Relaxed structures from a DFT study of these cases:
- off-center Ni on Ti's site in TiSi2 (Cmcm)
- Ni on Si's site in TiSi2 (Cmcm)

They can include metastable forms and reference structures, such as a clean host or a free molecule. Learned potentials proposed many of the starting structures, and made any amorphous part.

A periodic cell (NiSi144Ti71), relaxed in r2SCAN:
216
Lattice="-10.5825 0 -10.6963 10.5825 0 -10.6963 10.5825 -13.5139 0" pbc="T T T"
Ti 7.059 -12.123 -18.718
Ti 10.584 -12.122 -18.718
Si 8.819 -10.133 -18.719
Si 7.053 -7.551 -18.721
Si 3.502 -7.507 -18.747
Ti 5.288 -5.367 -18.726
Si 0.007 -3.387 -18.677
Si 3.521 -3.387 -18.677
Si -1.761 -0.802 -18.719
Si 1.764 -0.79 -18.703
Ni 1.764 -4.914 -18.149
Si 3.492 -5.932 -16.964
Si 8.816 -12.727 -16.935
Si 12.346 -12.713 -16.932
Si 7.051 -10.136 -16.935
Si 10.582 -10.14 -16.935
Ti 5.288 -8.151 -16.948
Ti 8.819 -8.153 -16.938
Si 7.048 -5.973 -16.939
Si 5.298 -3.386 -16.933
Ti -0.012 -1.374 -16.919
Ti 3.539 -1.374 -16.919
Si 1.764 -3.227 -16.785
Ti 3.525 -12.12 -15.154
Ti 7.05 -12.119 -15.152
Si 5.287 -10.127 -15.158
Si 8.816 -10.131 -15.152
Si 10.582 -7.552 -15.155
Si 0.007 -7.511 -15.171
Si 3.521 -7.511 -15.171
Si 7.049 -7.547 -15.156
Ti -1.758 -5.361 -15.156
Ti 5.285 -5.361 -15.156
Ti 8.812 -5.365 -15.162
Si -3.529 -3.371 -15.151
Si 7.056 -3.371 -15.151
Si -5.293 -0.786 -15.155
Ti 10.58 -12.116 -15.149
Ti 14.113 -12.116 -15.149
Si 12.346 -10.127 -15.147
Ti 1.764 -5.336 -15.132
Si -0.024 -3.361 -15.119
Si 3.552 -3.361 -15.119
Si -1.774 -0.783 -15.143
Si 1.764 -0.765 -15.138
Si 5.301 -0.783 -15.143
Si 5.286 -12.728 -13.368
Si 8.813 -12.718 -13.366
Si 12.346 -12.707 -13.361
Si 15.88 -12.718 -13.366
Si 3.523 -10.139 -13.377
Si 7.05 -10.141 -13.373
Si 10.581 -10.136 -13.365
Si 14.111 -10.136 -13.365
Ti 5.284 -8.151 -13.376
Ti 8.814 -8.152 -13.375
Ti 1.764 -8.146 -13.376
Ti 12.346 -8.145 -13.364
Si 0.002 -5.963 -13.368
Si 3.526 -5.963 -13.368
Si 7.053 -5.967 -13.373
Si 10.571 -5.974 -13.383
Si -1.776 -3.38 -13.356
Si 1.764 -3.367 -13.352
Si 5.303 -3.38 -13.356
Si 8.826 -3.388 -13.365
Ti -3.534 -1.394 -13.365
Ti -0.007 -1.383 -13.357
Ti 3.534 -1.383 -13.357
Ti 7.062 -1.394 -13.365
Ti 0.005 -12.126 -11.585
Ti 3.523 -12.126 -11.585
Ti 7.048 -12.123 -11.588
Ti 10.579 -12.121 -11.587
Ti 14.114 -12.121 -11.587
Ti 17.645 -12.123 -11.588
Si -1.759 -10.133 -11.59
Si 1.764 -10.131 -11.591
Si 5.287 -10.133 -11.59
Si 8.815 -10.13 -11.59
Si 12.346 -10.125 -11.579
Si 15.878 -10.13 -11.59
Si -3.522 -7.551 -11.595
Si 7.05 -7.551 -11.595
Si 0.003 -7.544 -11.59
Si 3.525 -7.544 -11.59
Si 10.57 -7.507 -11.576
Si 14.122 -7.507 -11.576
Ti -5.293 -5.378 -11.595
Ti -1.765 -5.364 -11.585
Ti 1.764 -5.358 -11.581
Ti 5.292 -5.364 -11.585
Ti 8.82 -5.378 -11.595
Ti 12.346 -5.368 -11.621
Si -3.54 -3.378 -11.579
Si -0.003 -3.37 -11.579
Si 3.53 -3.37 -11.579
Si 7.068 -3.378 -11.579
Si 10.589 -3.381 -11.591
Si -8.819 -0.818 -11.584
Si -5.302 -0.796 -11.584
Si -1.771 -0.784 -11.584
Si 1.764 -0.78 -11.583
Si 5.298 -0.784 -11.584
Si 8.83 -0.796 -11.584
Si 1.764 -12.745 -9.805
Si 5.286 -12.735 -9.802
Si 8.815 -12.723 -9.804
Si 12.346 -12.718 -9.804
Si 15.878 -12.723 -9.804
Si 19.407 -12.735 -9.802
Si 0.002 -10.143 -9.805
Si 3.526 -10.143 -9.805
Si 7.052 -10.14 -9.81
Si 10.575 -10.139 -9.805
Si 14.117 -10.139 -9.805
Si 17.64 -10.14 -9.81
Ti -1.76 -8.153 -9.807
Ti 1.764 -8.151 -9.805
Ti 5.287 -8.153 -9.807
Ti 8.806 -8.162 -9.807
Ti 12.346 -8.164 -9.838
Ti 15.887 -8.162 -9.807
Si -3.535 -5.978 -9.81
Si -0.001 -5.97 -9.804
Si 3.529 -5.97 -9.804
Si 7.062 -5.978 -9.81
Si 10.682 -5.911 -9.771
Si 14.011 -5.911 -9.771
Si -5.308 -3.399 -9.796
Si -1.769 -3.383 -9.803
Si 1.764 -3.379 -9.8
Si 5.297 -3.383 -9.803
Si 8.835 -3.399 -9.796
Ti -7.073 -1.434 -9.79
Ti -3.531 -1.396 -9.806
Ti -0.002 -1.392 -9.803
Ti 3.53 -1.392 -9.803
Ti 7.058 -1.396 -9.806
Ti 10.601 -1.434 -9.79
Si 12.346 -3.522 -9.74
Si 10.608 -7.507 -8.051
Ti 3.526 -12.122 -8.022
Ti 7.051 -12.123 -8.022
Ti 10.581 -12.126 -8.024
Ti 14.111 -12.126 -8.024
Si 1.764 -10.133 -8.023
Si 5.291 -10.133 -8.023
Si 8.819 -10.135 -8.028
Si 12.346 -10.129 -8.031
Si 15.873 -10.135 -8.028
Si 7.057 -7.551 -8.024
Si -0.001 -7.545 -8.023
Si 3.528 -7.545 -8.023
Ti -1.769 -5.363 -8.024
Ti 1.764 -5.363 -8.022
Ti 5.297 -5.363 -8.024
Ti 8.822 -5.367 -8.03
Si -3.538 -3.376 -8.025
Si -0.003 -3.374 -8.022
Si 3.531 -3.374 -8.022
Si 7.065 -3.376 -8.025
Si -5.294 -0.802 -8.022
Si -1.767 -0.787 -8.023
Si 1.764 -0.784 -8.023
Si 5.294 -0.787 -8.023
Si 10.582 -10.136 -6.251
Si 14.11 -10.136 -6.251
Ti 8.822 -8.151 -6.251
Si 10.618 -5.932 -6.268
Si 5.294 -12.727 -6.238
Si 8.82 -12.724 -6.24
Si 12.346 -12.72 -6.241
Si 15.873 -12.724 -6.24
Si 3.528 -10.14 -6.238
Si 7.059 -10.136 -6.239
Ti 1.764 -8.152 -6.239
Ti 5.291 -8.153 -6.242
Ti 12.346 -8.152 -6.244
Si -0.001 -5.971 -6.239
Si 3.529 -5.971 -6.239
Si 7.062 -5.973 -6.243
Si -1.766 -3.383 -6.242
Si 1.764 -3.383 -6.241
Si 5.294 -3.383 -6.242
Si 8.812 -3.386 -6.237
Ti -3.526 -1.392 -6.237
Ti -0.001 -1.394 -6.242
Ti 3.528 -1.394 -6.242
Ti 7.054 -1.392 -6.237
Ti 7.06 -12.119 -4.456
Ti 10.585 -12.12 -4.458
Si 5.294 -10.131 -4.455
Si 8.823 -10.127 -4.461
Si 12.346 -10.124 -4.471
Si 3.528 -7.552 -4.458
Si 7.061 -7.547 -4.46
Ti 1.764 -5.361 -4.453
Ti 5.298 -5.365 -4.466
Si -0.001 -3.374 -4.461
Si 3.529 -3.374 -4.461
Si -1.762 -0.786 -4.458
Si 1.764 -0.787 -4.462
Si 8.824 -12.728 -2.672
Si 12.346 -12.739 -2.67
Si 7.06 -10.141 -2.676
Si 10.587 -10.139 -2.681
Ti 5.296 -8.152 -2.679
Ti 8.826 -8.151 -2.68
Si 3.539 -5.974 -2.687
Si 7.057 -5.967 -2.677
Si 1.764 -3.378 -2.673
Si 5.284 -3.388 -2.669
Ti 0 -1.395 -2.679
Ti 3.527 -1.395 -2.679
Si 3.521 -3.381 -0.895

A periodic cell (NiSi143Ti72), relaxed in r2SCAN:
216
Lattice="-10.5825 0 -10.6963 10.5825 0 -10.6963 10.5825 -13.5139 0" pbc="T T T"
Si 1.764 -3.323 -20.48
Ti 7.051 -12.118 -18.719
Ti 10.549 -12.114 -18.719
Si 5.287 -10.126 -18.719
Si 8.812 -10.132 -18.719
Si 3.526 -7.526 -18.719
Si 7.053 -7.542 -18.719
Ti 5.29 -5.36 -18.719
Ti 1.764 -5.349 -18.719
Si 0.03 -3.294 -18.719
Si 3.498 -3.294 -18.719
Ni 1.764 -0.878 -18.719
Si -1.739 -0.786 -18.719
Si 12.346 -12.909 -17.037
Si 1.764 -3.323 -16.957
Si 8.814 -12.731 -16.93
Si 10.583 -10.156 -16.945
Si 7.052 -10.139 -16.936
Ti 5.288 -8.147 -16.936
Ti 8.816 -8.15 -16.934
Si 7.052 -5.967 -16.936
Si 3.521 -5.948 -16.936
Si -1.759 -3.375 -16.936
Si 5.287 -3.375 -16.936
Ti -0.04 -1.389 -16.89
Ti 3.567 -1.389 -16.89
Ti 3.526 -12.119 -15.154
Ti 7.05 -12.118 -15.151
Ti 10.593 -12.131 -15.165
Ti 14.1 -12.131 -15.165
Si 1.764 -10.128 -15.151
Si 5.288 -10.129 -15.151
Si 8.822 -10.136 -15.156
Si 12.346 -10.143 -15.165
Si 10.584 -7.553 -15.154
Si 0.002 -7.535 -15.156
Si 3.525 -7.535 -15.156
Si 7.054 -7.545 -15.153
Ti 8.819 -5.367 -15.156
Si 0 -3.367 -15.154
Si 3.527 -3.367 -15.154
Si 7.054 -3.376 -15.155
Si -5.291 -0.784 -15.154
Ti -1.764 -5.368 -15.15
Ti 1.764 -5.363 -15.146
Ti 5.292 -5.368 -15.15
Si -1.776 -0.795 -15.142
Si 1.764 -0.783 -15.141
Si 5.303 -0.795 -15.142
Si 5.287 -12.722 -13.366
Si 8.823 -12.722 -13.374
Si 12.346 -12.723 -13.368
Si 15.87 -12.722 -13.374
Si 0.003 -10.147 -13.361
Si 3.525 -10.147 -13.361
Si 7.055 -10.14 -13.37
Si 10.585 -10.147 -13.38
Si 14.108 -10.147 -13.38
Ti 1.764 -8.153 -13.37
Ti 5.29 -8.151 -13.371
Ti 8.82 -8.151 -13.37
Ti 12.346 -8.153 -13.37
Si 0.001 -5.97 -13.366
Si 3.527 -5.97 -13.366
Si 7.055 -5.97 -13.37
Si 10.583 -5.97 -13.375
Si -1.763 -3.387 -13.369
Si 1.764 -3.384 -13.37
Si 5.291 -3.387 -13.369
Si 8.819 -3.387 -13.372
Ti -3.528 -1.397 -13.37
Ti -0.002 -1.395 -13.36
Ti 3.53 -1.395 -13.36
Ti 7.055 -1.397 -13.37
Ti 0.01 -12.131 -11.575
Ti 3.517 -12.131 -11.575
Ti 7.06 -12.118 -11.59
Ti 10.584 -12.119 -11.587
Ti 14.109 -12.119 -11.587
Ti 17.632 -12.118 -11.59
Si -1.76 -10.136 -11.585
Si 1.764 -10.143 -11.576
Si 5.288 -10.136 -11.585
Si 8.822 -10.129 -11.589
Si 12.346 -10.128 -11.59
Si 15.871 -10.129 -11.589
Si 0.001 -7.553 -11.587
Si 3.526 -7.553 -11.587
Si -3.528 -7.545 -11.588
Si 7.056 -7.545 -11.588
Si 10.585 -7.535 -11.585
Si 14.108 -7.535 -11.585
Ti -5.291 -5.368 -11.591
Ti -1.764 -5.367 -11.585
Ti 1.764 -5.367 -11.583
Ti 5.291 -5.367 -11.585
Ti 8.818 -5.368 -11.591
Ti 12.346 -5.363 -11.595
Si -7.056 -3.367 -11.587
Si -3.529 -3.376 -11.585
Si 0 -3.377 -11.587
Si 3.527 -3.377 -11.587
Si 7.056 -3.376 -11.585
Si 10.583 -3.367 -11.587
Si -8.819 -0.783 -11.599
Si -5.279 -0.795 -11.599
Si -1.764 -0.784 -11.586
Si 1.764 -0.785 -11.583
Si 5.292 -0.784 -11.586
Si 8.807 -0.795 -11.599
Ti -7.015 -1.389 -9.851
Ti 10.543 -1.389 -9.851
Si 5.296 -12.731 -9.811
Si 8.821 -12.724 -9.804
Si 12.346 -12.725 -9.803
Si 15.871 -12.724 -9.804
Si 19.396 -12.731 -9.811
Si 0 -10.156 -9.796
Si 3.527 -10.156 -9.796
Si 7.058 -10.139 -9.804
Si 10.584 -10.135 -9.806
Si 14.109 -10.135 -9.806
Si 17.634 -10.139 -9.804
Ti 1.764 -8.153 -9.803
Ti -1.766 -8.15 -9.807
Ti 5.294 -8.15 -9.807
Ti 8.822 -8.147 -9.805
Ti 12.346 -8.147 -9.803
Ti 15.871 -8.147 -9.805
Si -3.531 -5.967 -9.805
Si 0 -5.979 -9.803
Si 3.528 -5.979 -9.803
Si 7.058 -5.967 -9.805
Si 10.589 -5.948 -9.805
Si 14.103 -5.948 -9.805
Si -5.296 -3.375 -9.805
Si -1.766 -3.384 -9.804
Si 1.764 -3.386 -9.804
Si 5.293 -3.384 -9.804
Si 8.823 -3.375 -9.805
Ti -3.525 -1.393 -9.802
Ti -0.001 -1.396 -9.804
Ti 3.528 -1.396 -9.804
Ti 7.053 -1.393 -9.802
Si 1.764 -12.909 -9.704
Ti 3.561 -12.114 -8.022
Ti 7.059 -12.118 -8.022
Ti 10.583 -12.117 -8.022
Ti 14.109 -12.117 -8.022
Si 1.764 -10.169 -8.022
Si 5.298 -10.132 -8.022
Si 8.823 -10.126 -8.022
Si 12.346 -10.125 -8.022
Si -0.001 -7.56 -8.022
Si 3.528 -7.56 -8.022
Si 7.057 -7.542 -8.022
Si 10.584 -7.526 -8.022
Ti -1.765 -5.366 -8.022
Ti 1.764 -5.367 -8.022
Ti 5.292 -5.366 -8.022
Ti 8.82 -5.36 -8.022
Si -3.532 -3.375 -8.022
Si -0.001 -3.377 -8.022
Si 3.529 -3.377 -8.022
Si 7.06 -3.375 -8.022
Si -5.316 -0.786 -8.022
Si -1.762 -0.785 -8.022
Si 1.764 -0.787 -8.022
Si 5.289 -0.785 -8.022
Si 5.296 -12.731 -6.234
Si 8.821 -12.724 -6.24
Si 12.346 -12.725 -6.242
Si 15.871 -12.724 -6.24
Si 3.527 -10.156 -6.249
Si 7.058 -10.139 -6.24
Si 10.584 -10.135 -6.239
Si 14.109 -10.135 -6.239
Ti 1.764 -8.153 -6.241
Ti 5.294 -8.15 -6.238
Ti 8.822 -8.147 -6.24
Ti 12.346 -8.147 -6.241
Si 0 -5.979 -6.242
Si 3.528 -5.979 -6.242
Si 7.058 -5.967 -6.239
Si 10.589 -5.948 -6.239
Si -1.766 -3.384 -6.24
Si 1.764 -3.386 -6.241
Si 5.293 -3.384 -6.24
Ti -3.525 -1.393 -6.243
Ti -0.001 -1.396 -6.24
Ti 3.528 -1.396 -6.24
Ti 7.053 -1.393 -6.243
Ti 7.06 -12.118 -4.454
Ti 10.584 -12.119 -4.458
Si 5.288 -10.136 -4.46
Si 8.822 -10.129 -4.455
Si 3.526 -7.553 -4.457
Si 7.056 -7.545 -4.457
Ti 1.764 -5.367 -4.461
Ti 5.291 -5.367 -4.46
Si 0 -3.377 -4.458
Si 3.527 -3.377 -4.458
Si 7.056 -3.376 -4.459
Si -1.764 -0.784 -4.458
Si 1.764 -0.785 -4.461
Si 8.823 -12.722 -2.67
Si 12.346 -12.723 -2.676
Si 7.055 -10.14 -2.674
Ti 5.29 -8.151 -2.674
Ti 8.82 -8.151 -2.674
Si 3.527 -5.97 -2.679
Si 7.055 -5.97 -2.674
Si 1.764 -3.384 -2.675
Si 5.291 -3.387 -2.676
Ti -0.002 -1.395 -2.685
Ti 3.53 -1.395 -2.685

A periodic cell (NiSi143Ti72), relaxed in r2SCAN:
216
Lattice="-10.5825 0 -10.6963 10.5825 0 -10.6963 10.5825 -13.5139 0" pbc="T T T"
Si 1.856 -3.385 -20.412
Ti 7.052 -12.119 -18.719
Ti 10.576 -12.122 -18.719
Si 5.29 -10.121 -18.719
Si 8.819 -10.134 -18.719
Si 3.528 -7.472 -18.719
Si 7.062 -7.535 -18.719
Ti 1.719 -5.399 -18.719
Ti 5.336 -5.399 -18.719
Ni 3.528 -3.287 -18.719
Si 1.831 -0.97 -18.719
Si -1.761 -0.788 -18.719
Si 12.345 -12.788 -16.967
Si 3.528 -5.841 -16.958
Si 1.856 -3.385 -17.026
Si 5.199 -3.385 -17.026
Si 8.818 -12.727 -16.936
Si 3.528 -10.128 -16.938
Si 7.055 -10.136 -16.936
Si 10.585 -10.147 -16.938
Ti 8.823 -8.154 -16.936
Ti 5.292 -8.144 -16.938
Si 7.061 -5.964 -16.931
Ti -0.004 -1.397 -16.938
Ti 3.528 -1.351 -16.855
Ti 3.528 -12.118 -15.155
Ti 7.054 -12.119 -15.154
Ti 10.584 -12.124 -15.157
Ti 14.11 -12.123 -15.155
Si 1.765 -10.123 -15.159
Si 5.29 -10.123 -15.159
Si 8.819 -10.133 -15.153
Si 12.347 -10.135 -15.155
Si -0.001 -7.544 -15.154
Si 3.528 -7.499 -15.182
Si 7.056 -7.544 -15.154
Si 10.586 -7.548 -15.151
Ti -1.766 -5.365 -15.152
Ti 8.821 -5.365 -15.152
Si -3.525 -3.375 -15.152
Si 0.028 -3.373 -15.182
Si 7.027 -3.373 -15.182
Si -5.29 -0.783 -15.154
Si -1.763 -0.788 -15.154
Ti 1.762 -5.364 -15.145
Ti 5.293 -5.364 -15.145
Si 3.528 -3.368 -15.148
Si 1.752 -0.788 -15.137
Si 5.303 -0.788 -15.137
Si 5.292 -12.716 -13.371
Si 8.819 -12.724 -13.37
Si 12.346 -12.716 -13.369
Si 15.874 -12.716 -13.369
Si 3.528 -10.142 -13.368
Si 7.053 -10.141 -13.37
Si 10.584 -10.141 -13.371
Si 14.11 -10.142 -13.373
Ti 8.819 -8.154 -13.37
Ti 1.768 -8.149 -13.377
Ti 5.287 -8.149 -13.377
Ti 12.35 -8.149 -13.364
Si -0.001 -5.969 -13.37
Si 3.528 -5.969 -13.368
Si 7.056 -5.969 -13.37
Si 10.582 -5.969 -13.371
Si -1.764 -3.384 -13.37
Si 1.762 -3.384 -13.372
Si 5.293 -3.384 -13.372
Si 8.819 -3.384 -13.37
Ti -3.524 -1.393 -13.374
Ti -0.004 -1.393 -13.366
Ti 3.528 -1.39 -13.361
Ti 7.059 -1.393 -13.366
Ti 0.002 -12.124 -11.583
Ti 3.528 -12.123 -11.586
Ti 7.053 -12.124 -11.583
Ti 10.584 -12.119 -11.587
Ti 14.11 -12.118 -11.586
Ti 17.636 -12.119 -11.587
Si -1.763 -10.133 -11.587
Si 1.765 -10.135 -11.586
Si 5.29 -10.135 -11.586
Si 8.818 -10.133 -11.587
Si 12.348 -10.123 -11.582
Si 15.872 -10.123 -11.582
Si 3.528 -7.55 -11.59
Si -3.527 -7.544 -11.586
Si 0.003 -7.548 -11.59
Si 7.052 -7.548 -11.59
Si 10.582 -7.544 -11.586
Si 14.11 -7.499 -11.559
Ti -5.289 -5.364 -11.596
Ti -1.761 -5.365 -11.589
Ti 1.763 -5.364 -11.587
Ti 5.292 -5.364 -11.587
Ti 8.816 -5.365 -11.589
Ti 12.344 -5.364 -11.596
Si -7.055 -3.368 -11.593
Si -3.555 -3.373 -11.559
Si -0.002 -3.375 -11.589
Si 3.528 -3.374 -11.588
Si 7.057 -3.375 -11.589
Si 10.61 -3.373 -11.559
Si -8.831 -0.788 -11.604
Si -5.279 -0.788 -11.604
Si -1.765 -0.788 -11.587
Si 1.762 -0.783 -11.587
Si 5.293 -0.783 -11.587
Si 8.82 -0.788 -11.587
Ti -7.055 -1.351 -9.886
Si 1.762 -12.788 -9.774
Si 5.293 -12.788 -9.774
Si 8.82 -12.727 -9.805
Si 12.347 -12.722 -9.804
Si 15.873 -12.722 -9.804
Si 19.4 -12.727 -9.805
Si 3.528 -10.155 -9.801
Si 0.003 -10.147 -9.803
Si 7.052 -10.147 -9.803
Si 10.582 -10.136 -9.804
Si 14.11 -10.128 -9.803
Si 17.638 -10.136 -9.804
Ti -1.759 -8.154 -9.805
Ti 1.766 -8.154 -9.806
Ti 5.289 -8.154 -9.806
Ti 8.814 -8.154 -9.805
Ti 12.345 -8.144 -9.803
Ti 15.875 -8.144 -9.803
Si -3.521 -5.964 -9.81
Si 0.002 -5.974 -9.805
Si 3.528 -5.975 -9.805
Si 7.053 -5.974 -9.805
Si 10.576 -5.964 -9.81
Si 14.11 -5.841 -9.783
Si -1.768 -3.381 -9.805
Si 1.763 -3.383 -9.806
Si 5.292 -3.383 -9.806
Si 8.823 -3.381 -9.805
Ti -3.524 -1.397 -9.803
Ti 0.001 -1.393 -9.806
Ti 3.528 -1.393 -9.806
Ti 7.054 -1.393 -9.806
Ti 10.579 -1.397 -9.803
Si -5.384 -3.385 -9.715
Ti 3.528 -12.137 -8.022
Ti 7.061 -12.122 -8.022
Ti 10.585 -12.119 -8.022
Ti 14.11 -12.116 -8.022
Si 1.763 -10.146 -8.022
Si 5.292 -10.146 -8.022
Si 8.818 -10.134 -8.022
Si 12.348 -10.121 -8.022
Si 0.004 -7.55 -8.022
Si 3.528 -7.552 -8.022
Si 7.051 -7.55 -8.022
Si 10.575 -7.535 -8.022
Ti -1.757 -5.368 -8.022
Ti 1.765 -5.365 -8.022
Ti 5.29 -5.365 -8.022
Ti 8.812 -5.368 -8.022
Si -3.533 -3.384 -8.022
Si 0 -3.374 -8.022
Si 3.528 -3.374 -8.022
Si 7.055 -3.374 -8.022
Si 10.588 -3.384 -8.022
Si -5.358 -0.97 -8.022
Si -1.766 -0.788 -8.022
Si 1.764 -0.785 -8.022
Si 5.291 -0.785 -8.022
Si 5.293 -12.788 -6.271
Si 8.82 -12.727 -6.239
Si 12.347 -12.722 -6.241
Si 15.873 -12.722 -6.241
Si 3.528 -10.155 -6.243
Si 7.052 -10.147 -6.242
Si 10.582 -10.136 -6.24
Ti 1.766 -8.154 -6.239
Ti 5.289 -8.154 -6.239
Ti 8.814 -8.154 -6.24
Ti 12.345 -8.144 -6.242
Si 0.002 -5.974 -6.239
Si 3.528 -5.975 -6.239
Si 7.053 -5.974 -6.239
Si 10.576 -5.964 -6.235
Si -1.768 -3.381 -6.239
Si 1.763 -3.383 -6.239
Si 5.292 -3.383 -6.239
Si 8.823 -3.381 -6.239
Ti -3.524 -1.397 -6.242
Ti 0.001 -1.393 -6.238
Ti 3.528 -1.393 -6.239
Ti 7.054 -1.393 -6.238
Ti 7.053 -12.124 -4.461
Ti 10.584 -12.119 -4.458
Si 5.29 -10.135 -4.458
Si 8.818 -10.133 -4.457
Si 3.528 -7.55 -4.455
Si 7.052 -7.548 -4.454
Ti 1.763 -5.364 -4.458
Ti 5.292 -5.364 -4.458
Si -0.002 -3.375 -4.456
Si 3.528 -3.374 -4.457
Si -1.765 -0.788 -4.458
Si 1.762 -0.783 -4.457
Si 8.819 -12.724 -2.674
Si 12.346 -12.716 -2.675
Si 7.053 -10.141 -2.674
Si 10.584 -10.141 -2.674
Ti 8.819 -8.154 -2.674
Ti 5.287 -8.149 -2.668
Si 3.528 -5.969 -2.677
Si 7.056 -5.969 -2.675
Si 1.762 -3.384 -2.672
Si 5.293 -3.384 -2.672
Ti -0.004 -1.393 -2.678
Ti 3.528 -1.39 -2.684
